Relaxed structures from a DFT study of the gas-phase reaction MoOCl4 + SiH(OSiH3)3 → MoO(Si(OSiH3)3)Cl3 + HCl; second reactant: a molecular model of a hydride, surface modeled: silica

They can include metastable forms and fragments. Learned potentials proposed many of the starting structures.

A free molecule (3 Cl, 9 H, 1 Mo, 4 O and 4 Si atoms, singlet), relaxed in ωB97X-D3(BJ):
21
pbc="F F F"
Mo 0.844 2.252 0.121
Cl 2.368 0.75 0.969
Cl 2.516 3.3 -1.023
Cl -0.737 2.356 -1.483
O 0.191 2.927 1.462
Si -3.176 0.14 -0.886
H -2.626 -0.22 -2.217
H -4.169 -0.878 -0.466
H -3.823 1.471 -0.95
O -1.973 0.176 0.236
Si -0.378 -0.02 0.377
O 0.194 -0.965 -0.809
Si 1.386 -0.873 -1.943
H 0.85 -1.403 -3.218
H 1.774 0.55 -2.125
H 2.563 -1.657 -1.506
O -0.163 -0.657 1.839
Si 0.872 -1.598 2.707
H 1.814 -2.298 1.799
H 0.055 -2.595 3.441
H 1.619 -0.761 3.675
